Relaxed surfaces of NbRhSn (F-43m)

Miller indices refer to the conventional cell with roughly a = 6.2 Å. A slab's termination, or an adsorbate's site, needn't be the most stable one. Unless it was free, the lattice is the bulk crystal's, which may come from another functional.

A (111) slab (4 Nb, 4 Rh and 4 Sn atoms), relaxed in r2SCAN with the first 6 atoms held:
12
Lattice="4.3595 0 0 -2.1798 3.7755 0 0 0 27.2384" pbc="T T F"
Sn 2.18 1.258 10.95
Rh 0 0 11.839
Nb 0 2.517 12.729
Sn 0 0 14.509
Rh 0 2.517 15.399
Nb 2.18 1.258 16.289
Sn 0 2.517 7.545
Rh 2.18 1.258 8.327
Nb 0 0 9.119
Sn 0 2.517 18.077
Rh 2.18 1.258 19.003
Nb 0 0 19.704

A (110) slab (7 Nb, 7 Rh and 7 Sn atoms), relaxed in r2SCAN:
21
Lattice="4.3595 0 0 0 6.1653 0 0 0 27.8586" pbc="T T F"
Sn 0 3.239 7.173
Nb 0 0.027 7.545
Rh 2.18 1.511 7.53
Nb 2.18 3.033 9.495
Rh 0 4.64 9.547
Sn 2.18 6.12 9.629
Sn 0 3.074 11.724
Rh 2.18 1.519 11.763
Nb 0 6.156 11.77
Nb 2.18 3.063 13.929
Rh 0 4.606 13.929
Sn 2.18 6.141 13.929
Rh 2.18 1.519 16.096
Sn 0 3.074 16.135
Nb 0 6.156 16.089
Sn 2.18 6.12 18.229
Rh 0 4.64 18.312
Nb 2.18 3.033 18.364
Nb 0 0.027 20.314
Rh 2.18 1.511 20.329
Sn 0 3.239 20.686

A (311) slab (16 Nb, 16 Rh and 16 Sn atoms), relaxed in r2SCAN with the first 18 atoms held:
48
Lattice="7.5509 0 0 2.517 8.3479 0 0 0 29.1866" pbc="T T F"
Nb 1.258 1.897 12.502
Nb 2.517 6.071 12.502
Rh 6.292 2.656 12.967
Rh 7.551 6.83 12.967
Sn 3.775 3.415 13.431
Sn 5.034 7.589 13.431
Nb 5.034 0.759 14.361
Nb 6.292 4.933 14.361
Rh 2.517 1.518 14.826
Rh 3.775 5.692 14.826
Sn 7.551 2.277 15.29
Sn 8.809 6.451 15.29
Nb 2.517 3.794 16.22
Nb 3.775 7.968 16.22
Rh 6.292 0.379 16.685
Rh 7.551 4.553 16.685
Sn 3.775 1.138 17.149
Sn 5.034 5.312 17.149
Rh 1.207 1.914 7.537
Rh 2.466 6.088 7.537
Sn 6.297 2.655 7.9
Sn 7.555 6.829 7.9
Nb 7.546 0.002 8.789
Nb 8.804 4.176 8.789
Rh 5.132 0.73 9.312
Rh 6.39 4.903 9.312
Sn 2.597 1.494 9.7
Sn 3.856 5.667 9.7
Nb 5.028 3.037 10.625
Nb 6.286 7.211 10.625
Rh 2.51 3.797 11.111
Rh 3.769 7.97 11.111
Sn 6.303 0.376 11.604
Sn 7.562 4.55 11.604
Nb 6.313 2.65 18.041
Nb 7.571 6.824 18.041
Rh 3.823 3.401 18.58
Rh 5.082 7.575 18.58
Sn 1.33 4.153 19.094
Sn 2.588 8.327 19.094
Nb 4.983 0.774 19.826
Nb 6.241 4.948 19.826
Nb 2.474 1.531 20.04
Nb 3.733 5.705 20.04
Rh 7.204 2.382 20.317
Rh 8.462 6.556 20.317
Sn 4.603 3.166 21.324
Sn 5.861 7.34 21.324

A (100) slab (10 Nb, 10 Rh and 10 Sn atoms), relaxed in r2SCAN:
30
Lattice="6.1653 0 0 0 6.1653 0 0 0 30.1933" pbc="T T F"
Rh 1.541 4.624 7.687
Sn 3.249 0.166 8.791
Sn 5.999 2.917 8.791
Nb 3.01 3.156 9.029
Nb 0.072 6.092 9.029
Rh 1.541 1.541 10.501
Rh 4.624 4.624 10.502
Nb 3.083 0 11.991
Sn 6.163 0.003 12.036
Sn 3.085 3.08 12.036
Nb 6.165 3.082 11.991
Rh 4.624 1.541 13.546
Rh 1.541 4.624 13.552
Nb 0.001 0 15.097
Sn 3.084 0 15.097
Nb 3.082 3.083 15.097
Sn 6.164 3.083 15.097
Rh 1.541 1.541 16.641
Rh 4.624 4.624 16.647
Nb 3.083 0 18.202
Sn 3.085 3.085 18.157
Nb 6.165 3.083 18.202
Sn 6.163 6.163 18.157
Rh 4.624 1.541 19.692
Rh 1.541 4.624 19.692
Nb 0.072 0.073 21.164
Nb 3.01 3.01 21.164
Sn 5.999 3.249 21.403
Sn 3.249 5.999 21.403
Rh 1.541 1.541 22.506

A (210) slab (20 Nb, 20 Rh and 20 Sn atoms), relaxed in r2SCAN:
60
Lattice="6.1653 0 0 0 13.786 0 0 0 28.566" pbc="T T F"
Sn 3.681 4.537 7.625
Rh 4.537 2.157 8.219
Rh 1.364 8.956 8.272
Sn 3.059 0.048 8.398
Sn 5.997 6.726 8.593
Nb 0.001 0.073 8.827
Nb 2.949 6.976 8.881
Nb 1.569 11.7 9.249
Rh 1.692 4.938 9.546
Rh 4.715 11.813 9.479
Nb 3.141 2.735 10.119
Sn 0.1 2.863 10.065
Sn 3.243 9.642 10.089
Nb 0.021 9.546 10.16
Rh 1.57 0.657 10.76
Rh 4.64 7.549 10.88
Nb 3.165 12.437 11.446
Nb 0.065 5.512 11.514
Sn 3.17 5.486 11.594
Sn 0.031 12.424 11.599
Rh 1.604 10.351 12.145
Rh 4.71 3.426 12.227
Nb 0.06 1.404 12.887
Sn 3.133 1.366 12.87
Sn 0.066 8.268 12.913
Nb 3.124 8.279 12.901
Rh 1.595 6.198 13.618
Rh 4.69 13.113 13.632
Sn 3.129 11.031 14.247
Sn 0.047 4.134 14.319
Nb 3.134 4.132 14.279
Nb 0.051 11.033 14.287
Rh 1.608 2.052 14.934
Rh 4.678 8.967 14.949
Sn 0.05 0.013 15.696
Nb 0.041 6.886 15.665
Sn 3.149 6.896 15.653
Nb 3.143 13.76 15.679
Rh 1.627 11.738 16.339
Rh 4.687 4.813 16.422
Sn 3.114 2.741 16.967
Sn 0.087 9.679 16.972
Nb 0.083 2.728 17.12
Nb 3.148 9.652 17.052
Rh 1.557 7.616 17.686
Rh 4.653 0.722 17.806
Nb 3.104 5.618 18.406
Nb 0.059 12.429 18.447
Sn 0.161 5.522 18.477
Sn 3.183 12.302 18.501
Rh 4.774 10.227 19.02
Rh 1.632 3.352 19.087
Nb 4.652 3.464 19.317
Nb 3.084 1.306 19.739
Nb 6.031 8.189 19.685
Sn 2.915 8.439 19.973
Sn 6.141 1.331 20.168
Rh 4.447 6.209 20.294
Rh 1.455 13.007 20.347
Sn 0.598 10.628 20.941

A (331) slab (10 Nb, 10 Rh and 10 Sn atoms), relaxed in r2SCAN with the first 12 atoms held:
30
Lattice="4.3595 0 0 2.1798 9.5014 0 0 0 28.217" pbc="T T F"
Sn 4.36 4.001 11.633
Rh 2.18 2.5 11.987
Nb 4.36 1 12.34
Sn 2.18 7.501 13.048
Rh 4.36 6.001 13.401
Nb 2.18 4.501 13.755
Sn 2.18 1.5 14.462
Rh 0 0 14.816
Nb 4.36 8.001 15.169
Sn 4.36 5.001 15.877
Rh 2.18 3.501 16.23
Nb 4.36 2 16.584
Sn 4.36 2.834 7.538
Rh 2.18 1.374 7.878
Nb 2.179 9.41 8.244
Sn 2.179 6.501 8.656
Rh 4.359 4.969 9.183
Nb 2.18 3.51 9.419
Sn 2.179 0.481 10.294
Rh 2.18 8.492 10.564
Nb 4.359 6.964 10.886
Sn 2.18 8.519 17.302
Rh 4.359 7.032 17.65
Nb 2.18 5.512 18.003
Sn 2.18 2.42 18.672
Rh 4.359 0.987 19.108
Nb 4.36 8.964 19.354
Rh 2.18 4.46 20.289
Sn 4.359 6.158 20.277
Nb 4.359 3.144 20.602
